Relaxed structures: Pt on InAlAs2(110)

The contact is strained to fit the semiconductor's face, in one or more orientations, and the learned potential PET-MAD chose the terminations. DFT then relaxed each cell, with the semiconductor's middle held.

A periodic cell with two interfaces (Al28As51In25Pt79), relaxed in r2SCAN:
183
Lattice="8.3112 0 0 0 11.8026 0 3.065 3.311 37.8984" pbc="T T T"
As 2.078 1.348 1.039
As 6.233 1.348 1.039
Al 4.156 5.901 1.039
Al 8.311 5.901 1.039
As 2.078 7.249 1.039
As 6.233 7.249 1.039
Al 4.156 11.803 1.039
Al 8.311 11.803 1.039
In 2.078 2.951 3.117
In 6.233 2.951 3.117
As 4.156 4.554 3.117
As 8.311 4.554 3.117
In 2.078 8.852 3.117
In 6.233 8.852 3.117
As 4.156 10.455 3.117
As 8.311 10.455 3.117
As 2.078 1.348 5.194
As 6.233 1.348 5.194
Al 4.156 5.901 5.194
Al 8.311 5.901 5.194
As 2.078 7.249 5.194
As 6.233 7.249 5.194
Al 4.156 11.803 5.194
Al 8.311 11.803 5.194
As 4.166 10.32 7.083
In 6.13 3.063 7.205
As 8.45 10.402 7.178
In 2.081 2.902 7.289
As 8.316 4.509 7.292
As 4.044 4.612 7.318
In 6.326 8.873 7.343
In 2.12 8.646 7.42
Al 8.496 11.885 9.126
As 6.315 1.25 9.197
Al 4.18 11.518 9.201
Al 8.551 5.967 9.29
As 6.191 6.917 9.316
As 2.281 1.301 9.372
Al 3.873 5.822 9.528
Pt 2.133 7.464 9.76
As 3.628 9.27 10.326
Pt 6.065 9.052 10.47
As 8.203 10.253 10.925
Pt 5.957 2.674 11.129
Pt 5.789 11.624 11.202
Pt 1.774 5.212 11.298
In 3.199 2.833 11.364
Pt 7.09 6.317 11.614
As 7.925 4.036 11.729
Pt 4.505 5.103 11.787
Pt 1.995 9.642 12.157
As 3.513 11.59 12.339
As 1.075 7.376 12.439
In 6.349 8.712 13.078
Al 6.436 1.317 13.169
Pt 8.02 11.064 13.252
Pt 6.132 3.812 13.611
In 1.448 1.319 13.768
Pt 8.968 4.047 13.922
Pt 4.022 2.042 14.026
Pt 5.205 11.067 13.967
Pt 2.445 6.198 14.061
Pt 3.609 8.681 14.184
Pt 7.827 6.774 14.332
In 5.12 6.259 14.385
As 2.905 3.957 15.13
Pt 7.625 1.868 15.237
As 8.697 10.586 15.611
Al 1.477 7.764 15.747
Al 7.048 4.284 15.811
Al 3.908 12.124 15.768
As 5.223 9.271 15.922
Pt 6.477 11.417 16.545
Pt 1.603 12.584 16.546
Pt 2.62 9.961 16.602
Pt 5.383 2.158 16.715
Pt 9.406 3.546 16.715
Pt 4.615 4.741 16.696
Pt 3.749 7.314 16.747
Pt 7.457 8.622 16.682
Pt 8.301 6.073 16.93
Pt 7.776 13.311 18.141
Pt 3.182 2.736 18.192
Pt 6.897 4.103 18.249
Pt 2.361 5.418 18.245
Pt 4.048 11.927 18.167
Pt 5.984 6.717 18.312
Pt 9.685 8.044 18.281
Pt 5.008 9.344 18.31
Pt 8.695 10.651 18.251
Pt 5.471 2.14 19.555
Pt 9.226 3.475 19.59
Pt 6.398 11.331 19.553
Pt 1.747 12.622 19.568
Pt 4.594 4.75 19.684
Pt 8.304 6.099 19.719
Pt 3.642 7.355 19.715
Pt 7.373 8.706 19.695
Pt 2.696 9.974 19.67
Pt 4.035 11.939 20.942
Pt 7.813 13.312 20.938
Pt 3.166 2.774 21.012
Pt 6.942 4.174 21.081
Pt 2.221 5.425 21.136
Pt 5.998 6.764 21.14
Pt 5.046 9.339 21.102
Pt 8.781 10.655 21.11
Pt 9.642 8.043 21.176
Pt 5.487 2.177 22.343
Pt 6.428 11.346 22.328
Pt 9.246 3.438 22.433
Pt 4.578 4.747 22.462
Pt 3.553 7.312 22.548
Pt 7.364 8.758 22.565
Pt 10.092 12.566 22.552
Pt 2.771 9.957 22.725
Pt 8.337 6.025 22.819
As 4.211 12.007 23.378
Al 6.965 3.991 23.608
Al 2.411 5.24 23.817
Al 8.449 10.664 23.783
Pt 7.703 13.295 23.805
Pt 5.912 6.958 23.935
Pt 3.316 2.7 24.004
Pt 9.466 8.145 24.214
As 4.4 8.928 24.321
Pt 6.001 10.754 24.935
Pt 9.16 3.5 25.113
Pt 5.121 4.611 25.124
Al 10.022 12.901 25.056
As 7.849 6.769 25.302
Pt 3.378 6.92 25.426
Pt 10.298 10.454 25.403
In 5.563 13.751 25.628
Pt 7.915 12.23 26.346
Pt 2.919 4.394 26.629
Pt 7.437 4.853 26.701
Pt 4.283 9.582 26.797
Pt 5.809 7.254 26.917
Pt 3.443 12.29 26.935
Pt 9.881 8.155 27.118
As 8.682 2.551 27.336
As 6.516 10.438 27.329
In 9.691 10.896 27.964
In 5.029 5.023 28.101
As 2.756 2.487 28.173
In 9.556 5.721 28.159
As 7.593 8.365 28.186
Pt 6.512 2.694 28.285
As 3.63 7.943 28.454
In 5.273 12.335 28.934
Al 2.911 3.319 30.641
Al 7.046 3.259 30.576
As 9.154 4.677 30.586
Al 3.206 9.176 30.647
Al 7.379 9.189 30.617
As 9.453 10.541 30.562
As 4.992 4.636 30.69
As 5.266 10.491 30.752
In 5.143 6.262 32.704
In 9.298 6.262 32.704
As 3.065 7.865 32.704
As 7.221 7.865 32.704
In 5.143 12.163 32.704
In 9.298 12.163 32.704
As 3.065 13.766 32.704
As 7.221 13.766 32.704
Al 3.065 3.311 34.782
Al 7.221 3.311 34.782
As 5.143 4.659 34.782
As 9.298 4.659 34.782
Al 3.065 9.212 34.782
Al 7.221 9.212 34.782
As 5.143 10.56 34.782
As 9.298 10.56 34.782
In 5.143 6.262 36.86
In 9.298 6.262 36.86
As 3.065 7.865 36.86
As 7.221 7.865 36.86
In 5.143 12.163 36.86
In 9.298 12.163 36.86
As 3.065 13.766 36.86
As 7.221 13.766 36.86

A periodic cell with two interfaces (Al24As38In18Pt65), relaxed in r2SCAN:
145
Lattice="4.1556 5.9013 0 -8.3112 5.9013 0 1.3029 -2.1615 39.7014" pbc="T T T"
Al 0 0 1.039
Al -4.156 5.901 1.039
Al 0 5.901 1.039
As -6.233 7.249 1.039
As -2.078 7.249 1.039
As 2.078 7.249 1.039
In -2.078 2.951 3.117
In 2.078 2.951 3.117
As -4.156 4.554 3.117
As 0 4.554 3.117
In -2.078 8.852 3.117
As -4.156 10.455 3.117
Al 0 0 5.194
As -2.078 1.348 5.194
Al -4.156 5.901 5.194
Al 0 5.901 5.194
As -6.233 7.249 5.194
As -2.078 7.249 5.194
As -4.114 4.536 7.221
As -4.13 10.348 7.161
In -2.046 2.934 7.307
In 2.032 2.966 7.289
As -0.029 4.601 7.316
In -2.011 8.805 7.336
Al -0.008 -0.058 9.135
Al -4.164 5.96 9.213
As -6.275 7.214 9.326
As -2.019 1.308 9.365
Al 0.032 5.956 9.4
As -2.15 7.382 9.62
As -4.46 4.369 11.082
As -4.264 10.369 11.217
As -0.106 4.178 11.513
Pt -2.35 8.97 11.536
Pt -0.704 6.543 11.676
In 1.921 1.892 11.912
In -1.724 1.741 12.015
Pt 2.045 4.429 12.667
Pt -3.94 2.91 12.899
Pt -5.388 5.534 12.96
Pt 0.136 0.109 13.122
In -3.059 6.786 13.151
Pt -1.654 4.294 13.536
Pt -3.825 9.229 13.976
Pt 0.549 6.252 14.127
Pt 1.85 1.653 14.663
Al 0.465 3.758 14.751
Pt -1.419 8.293 15.003
Al -6.539 5.059 15.143
As 2.836 6.069 15.106
Al -2.867 2.687 15.225
Pt -3.861 5.002 15.326
Al -1.457 5.852 15.524
As -4.638 8.409 16.111
Pt -1.43 1.553 17.047
Pt 0.908 2.897 16.984
Pt 0.504 5.616 17.004
Pt 3.24 4.678 17.087
Pt -5.577 6.361 17.094
Pt -2.794 7.025 17.151
Pt -2.455 9.697 17.215
Pt -4.226 2.495 17.325
Pt -2.041 4.193 17.256
Pt 1.842 1.803 19.328
Pt -0.802 2.925 19.325
Pt 1.435 4.487 19.318
Pt -0.421 0.234 19.352
Pt -1.221 5.625 19.398
Pt 1.114 7.184 19.437
Pt -4.267 9.347 19.395
Pt -3.574 3.969 19.539
Pt -6.126 5.081 19.471
Pt -3.904 6.634 19.529
Pt -1.716 8.264 19.523
Pt 0.146 1.667 21.613
Pt 2.422 3.24 21.625
Pt 0.521 -1.034 21.671
Pt -2.431 2.731 21.744
Pt -0.217 4.366 21.655
Pt 2.036 5.944 21.679
Pt -5.495 6.457 21.731
Pt -0.571 7.037 21.704
Pt -3.26 8.066 21.803
Pt -5.085 3.828 21.867
Pt -2.837 5.413 21.853
Pt 1.164 0.373 23.897
Pt 0.83 3.125 23.901
As -0.638 8.294 23.869
Pt -1.373 1.447 24.032
Pt -1.795 4.12 24.029
Pt 3.014 4.681 23.951
Pt -4.932 7.815 24.045
Pt 0.287 5.906 24.063
Pt -2.751 9.524 24.079
Pt -4.468 5.005 24.541
Pt -2.449 6.76 24.478
Pt -3.215 2.474 25.764
Al 0.442 1.629 25.988
Al 1.741 5.803 25.962
Pt 2.498 3.243 26.218
Pt -0.187 4.101 26.269
Pt -6.628 5.314 26.296
Al -2.54 4.906 26.378
Al -4.689 6.794 26.426
Pt -3.071 8.6 26.648
As -0.814 7.914 27.309
Pt -1.368 1.415 27.586
Al 3.798 4.881 27.649
Pt -3.721 3.825 28.425
Pt 1.466 4.885 28.445
Pt -2.574 6.443 28.374
As -6.098 4.315 28.567
Pt 1.147 0.737 28.744
Pt 3.318 2.577 28.758
Pt -1.062 3.83 28.869
As 1.064 2.904 29.92
In -0.347 6.287 29.972
In -4.67 6.119 30.078
As -2.936 8.472 30.138
In -1.114 0.378 30.213
As -2.707 2.543 30.407
Al 1.229 3.717 32.407
As -4.929 5.065 32.437
As -0.76 5.18 32.398
Al -2.878 9.61 32.411
Al -2.803 3.79 32.493
As 3.35 5.015 32.469
In -0.775 0.789 34.507
As -2.853 2.392 34.507
As 1.303 2.392 34.507
In -4.931 6.69 34.507
In -0.775 6.69 34.507
As -2.853 8.293 34.507
Al -2.853 3.74 36.585
Al 1.303 3.74 36.585
As -4.931 5.088 36.585
As -0.775 5.088 36.585
As 3.381 5.088 36.585
Al -2.853 9.641 36.585
In -0.775 0.789 38.662
As -2.853 2.392 38.662
As 1.303 2.392 38.662
In -4.931 6.69 38.662
In -0.775 6.69 38.662
As -2.853 8.293 38.662

A periodic cell with two interfaces (Al30As52In24Pt85), relaxed in r2SCAN:
191
Lattice="-8.3112 0 0 -4.1556 -11.8026 0 3.1165 3.0615 39.3677" pbc="T T T"
As -10.389 -10.455 1.039
As -6.233 -10.455 1.039
Al -8.311 -5.901 1.039
Al -4.156 -5.901 1.039
As -6.233 -4.554 1.039
As -2.078 -4.554 1.039
Al -4.156 0 1.039
Al 0 0 1.039
In -10.389 -8.852 3.117
In -6.233 -8.852 3.117
As -8.311 -7.249 3.117
As -4.156 -7.249 3.117
In -6.233 -2.951 3.117
In -2.078 -2.951 3.117
As -8.311 -1.348 3.117
As -4.156 -1.348 3.117
As -10.389 -10.455 5.194
As -6.233 -10.455 5.194
Al -8.311 -5.901 5.194
Al -4.156 -5.901 5.194
As -6.233 -4.554 5.194
As -2.078 -4.554 5.194
Al -4.156 0 5.194
Al 0 0 5.194
In -6.223 -8.788 7.242
As -8.344 -7.287 7.226
In -2.071 -2.889 7.221
As -8.269 -1.381 7.231
As -4.189 -1.388 7.225
In -10.389 -8.924 7.343
As -4.112 -7.265 7.258
In -6.231 -3.058 7.398
Al -4.048 0.087 9.166
Al -0.082 0.101 9.173
Al -8.411 -5.983 9.289
Al -4.094 -5.941 9.331
As -2.078 -4.513 9.265
As -6.231 -10.243 9.396
As -10.375 -10.534 9.458
As -6.251 -4.716 9.521
As -3.348 -1.065 11.279
As -0.767 -0.999 11.301
As -9.253 -7.04 11.452
As -3.411 -7.035 11.525
In -1.754 -3.825 11.772
In -10.343 -10.028 12.094
In -6.278 -3.828 12.061
In -6.281 -10.157 12.184
As -6.331 -7.178 12.755
Pt -3.986 -2.732 12.913
Pt -8.223 -2.447 13.051
Pt -4.167 -8.727 13.184
Pt -8.373 -5.472 13.154
Pt -4.249 0.154 13.222
Pt -8.384 -8.528 13.284
Pt 0.153 0.239 13.259
As -3.816 -5.21 13.374
Pt -5.946 -5.43 14.513
As -6.208 -0.218 14.708
Pt -2.007 -4.455 14.917
Pt -6.135 -2.736 14.855
Pt -2.111 -0.371 14.894
Pt -10.43 -9.316 15.137
Pt -6.24 -8.168 15.062
Al -9.222 -6.953 15.234
Al -7.885 -10.162 15.254
Al -4.666 -10.133 15.28
Pt -3.571 -6.719 15.261
Al -3.711 -2.285 15.335
As -0.675 -2.437 15.382
Pt -6.289 -0.56 17.112
Pt -6.304 -10.066 17.246
Pt -9.076 -5.342 17.222
Pt -6.248 -5.34 17.165
Pt -7.628 -3.048 17.224
Pt -0.689 -0.615 17.229
Pt -7.699 -7.661 17.254
Pt -2.251 -3.068 17.309
Pt -4.932 -3.035 17.318
Pt -3.551 -0.636 17.278
Pt -9.058 -10.047 17.418
Pt -3.509 -10.03 17.429
Pt -4.939 -7.696 17.421
Pt -2.177 -7.651 17.415
Al -3.577 -5.331 17.453
Pt -7.684 -1.341 19.532
Pt -7.734 -6.093 19.623
Pt -4.953 -6.091 19.61
Pt -2.179 -6.074 19.629
Pt -6.357 -3.735 19.605
Pt -3.572 -3.724 19.622
Pt -0.766 -3.712 19.596
Pt -4.921 -1.351 19.637
Pt -2.153 -1.362 19.615
Pt -6.328 -8.447 19.714
Pt -6.306 0.985 19.724
Pt -3.527 1.006 19.676
Pt -0.775 0.987 19.667
Pt -3.559 -8.464 19.8
Pt -9.11 -8.425 19.76
Pt -4.96 -4.45 21.899
Pt -2.147 -4.473 21.897
Pt -6.327 -2.088 21.922
Pt -0.765 -2.097 21.895
Pt -7.701 -9.184 22.044
Pt -6.325 -6.85 22.024
Pt -3.555 -6.836 21.985
Pt -7.728 -4.487 21.962
Pt -3.538 -2.092 22.02
Pt -2.152 0.246 21.992
Pt -4.89 0.265 22.02
Pt 0.634 0.271 22.006
Pt -4.916 -9.214 22.129
Pt -2.172 -9.181 22.165
Pt -9.121 -6.836 22.158
Al -4.978 -2.875 24.04
Pt -3.569 -5.198 24.137
Pt -6.305 -5.247 24.269
Pt -7.613 -2.862 24.273
Pt -2.18 -2.885 24.264
Pt -6.202 -0.551 24.263
Pt -0.753 -0.555 24.263
Pt -9.069 -9.903 24.402
Pt -2.144 1.813 24.403
Pt -7.668 -7.636 24.464
Pt -4.87 -7.542 24.461
Pt -0.756 -5.231 24.473
Pt -3.53 -0.589 24.577
Pt 0.602 1.892 24.646
Pt -2.143 -7.535 24.651
Pt -4.917 -4.228 26.331
Al -3.389 -2.328 26.338
As -6.112 0.84 26.312
Al -5.799 -8.666 26.407
Al -2.596 -5.334 26.382
Al -1.594 0.244 26.421
As -7.395 -5.232 26.485
Pt -0.911 -3.485 26.615
Pt 0.744 -1.137 26.564
Pt -3.749 1.488 26.88
Pt -3.544 -7.492 26.98
Pt -7.903 -7.5 27.129
Pt 0.197 1.612 27.517
Pt -5.448 -2.187 28.063
Pt -3.01 -0.852 28.198
As -1.633 -7.722 28.447
As -0.669 -1.824 28.432
Pt -3.058 -3.879 28.458
Pt -7.455 -3.869 28.779
Pt -5.782 -8.381 28.862
As -3.481 1.741 29.273
In -4.007 -6.341 29.44
In -7.498 -6.416 29.655
Pt -5.862 2.08 29.824
As -5.215 -3.895 29.858
In -6.106 -0.512 29.914
As -1.233 -4.459 30.051
As -0.053 1.905 30.058
In -1.783 -0.063 30.48
Al -9.5 -8.763 32.014
As -3.135 -7.164 31.98
Al -5.115 -8.612 32.133
As -7.334 -7.453 32.092
Al -1.017 -2.995 32.064
Al -5.215 -2.847 32.135
As 1.004 -1.528 32.09
As -3.056 -1.581 32.178
In -7.273 -5.79 34.173
In -3.117 -5.79 34.173
As -5.195 -4.187 34.173
As -1.039 -4.187 34.173
In -3.117 0.111 34.173
In 1.039 0.111 34.173
As -5.195 1.714 34.173
As -1.039 1.714 34.173
Al -9.35 -8.741 36.251
Al -5.195 -8.741 36.251
As -7.273 -7.393 36.251
As -3.117 -7.393 36.251
Al -5.195 -2.84 36.251
Al -1.039 -2.84 36.251
As -3.117 -1.492 36.251
As 1.039 -1.492 36.251
In -7.273 -5.79 38.329
In -3.117 -5.79 38.329
As -5.195 -4.187 38.329
As -1.039 -4.187 38.329
In -3.117 0.111 38.329
In 1.039 0.111 38.329
As -5.195 1.714 38.329
As -1.039 1.714 38.329

A periodic cell with two interfaces (Al21As39In20Pt66), relaxed in r2SCAN:
146
Lattice="4.1556 5.9013 0 -8.3112 5.9013 0 -3.1306 3.2926 40.1048" pbc="T T T"
Al -4.156 5.901 1.039
Al 0 5.901 1.039
As -6.233 7.249 1.039
As -2.078 7.249 1.039
As 2.078 7.249 1.039
Al -4.156 11.803 1.039
In -2.078 2.951 3.117
As -4.156 4.554 3.117
As 0 4.554 3.117
In -6.233 8.852 3.117
In -2.078 8.852 3.117
As -4.156 10.455 3.117
Al -4.156 5.901 5.194
Al 0 5.901 5.194
As -6.233 7.249 5.194
As -2.078 7.249 5.194
As 2.078 7.249 5.194
Al -4.156 11.803 5.194
As 0.015 4.533 7.241
As -4.168 10.419 7.247
In -2.069 2.954 7.255
As -4.147 4.55 7.264
In -6.239 8.806 7.34
In -2.076 8.869 7.272
Al -0.022 5.976 9.227
Al -4.128 5.885 9.35
As 2.119 7.191 9.275
Al -4.116 11.725 9.329
As -2.103 7.297 9.361
As -6.222 7.208 9.46
In -1.95 2.909 11.327
As -0.087 4.767 11.36
As -4.071 4.584 11.472
As -4.159 10.713 11.696
In -2.102 7.905 11.949
In -6.495 7.955 12.004
Pt -8.826 6.893 12.833
Pt -1.94 10.388 12.822
Pt -6.426 10.551 12.828
Pt -0.84 6.065 13.312
As 1.251 7.346 13.5
Pt -4.323 8.845 13.453
Pt -3.575 5.806 13.551
Pt -0.12 3.319 14.19
Pt -6.09 6.804 14.457
Al -6.191 9.269 15.245
Pt 1.147 5.671 15.439
As -3.384 7.501 15.356
Pt -2.759 10.171 15.428
Pt -2.474 2.783 15.464
Al -4.445 4.518 15.515
Pt -0.974 7.869 15.452
In -4.435 12.381 15.469
Al -1.449 5.081 15.554
Pt -5.08 7.959 17.098
Pt -3.151 5.856 17.394
Pt -5.796 5.375 17.634
Pt -6.926 9.995 17.607
Pt -1.294 3.757 17.705
Pt -0.427 6.364 17.682
Pt 2.343 6.921 17.677
Pt -2.428 8.551 17.748
Pt 0.234 9.068 17.726
Pt -4.297 10.572 17.668
As -7.605 7.552 18.082
Pt -2.756 4.315 19.937
Pt -4.613 6.447 19.869
Pt -1.96 6.947 19.919
Pt -0.074 4.817 19.959
Pt -7.262 5.877 19.993
Pt 0.68 7.517 20.024
Pt -6.469 8.583 19.96
Pt -3.875 9.085 19.956
Pt -1.244 9.666 20.001
Pt -5.754 11.257 19.957
Pt -9.16 8.039 20.065
Pt -4.247 4.863 22.189
Pt -1.558 5.406 22.211
Pt -3.469 7.546 22.167
Pt -5.356 9.72 22.207
Pt -2.342 2.756 22.311
Pt 1.051 5.987 22.282
Pt -6.115 7.032 22.277
Pt -0.836 8.068 22.295
Pt -7.994 9.17 22.301
Pt -2.729 10.25 22.298
Pt -4.603 12.374 22.331
Pt -3.057 5.961 24.383
Pt -4.971 8.128 24.522
Pt -2.344 8.628 24.532
Pt 0.327 9.185 24.535
Pt -6.823 10.312 24.503
Pt -1.18 3.812 24.577
Pt -5.715 5.437 24.647
Pt -4.175 10.791 24.599
Pt -6.115 12.966 24.632
Pt -0.467 6.58 24.798
Pt -7.619 7.569 24.752
Al -4.315 6.563 26.42
Al -6.472 8.862 26.536
Pt -1.132 9.503 26.729
Al -3.014 11.659 26.69
Pt -2.698 4.72 26.802
Pt -8.28 10.649 26.818
Pt -5.599 11.369 26.86
Pt -3.904 8.977 27.022
In -9.765 8.241 27.106
As -0.93 7.076 27.256
Pt -5.789 7.217 28.226
As -4.09 4.27 28.787
Pt -3.066 6.63 28.912
Pt -7.265 12.47 28.865
Pt -4.229 12.621 28.917
Pt -7.469 9.397 29.044
As -5.002 10.175 28.961
Pt -2.395 10.449 29.115
In -1.014 5.198 29.989
As 0.322 8.208 30.521
As -2.325 8.375 30.478
In -5.129 6.267 30.786
As -7.289 7.862 30.92
In -5.673 12.367 31.132
As -9.419 10.629 32.699
Al -3.111 3.293 32.823
Al -3.033 9.189 32.789
As -5.136 4.687 32.878
Al -7.395 9.264 32.933
As -5.223 10.456 32.859
In -5.208 6.243 34.91
In -1.053 6.243 34.91
As -7.286 7.846 34.91
As -3.131 7.846 34.91
In -5.208 12.145 34.91
As -7.286 13.748 34.91
Al -3.131 3.293 36.988
Al -7.286 9.194 36.988
Al -3.131 9.194 36.988
As -9.364 10.542 36.988
As -5.208 10.542 36.988
As -1.053 10.542 36.988
In -5.208 6.243 39.066
In -1.053 6.243 39.066
As -7.286 7.846 39.066
As -3.131 7.846 39.066
In -5.208 12.145 39.066
As -7.286 13.748 39.066
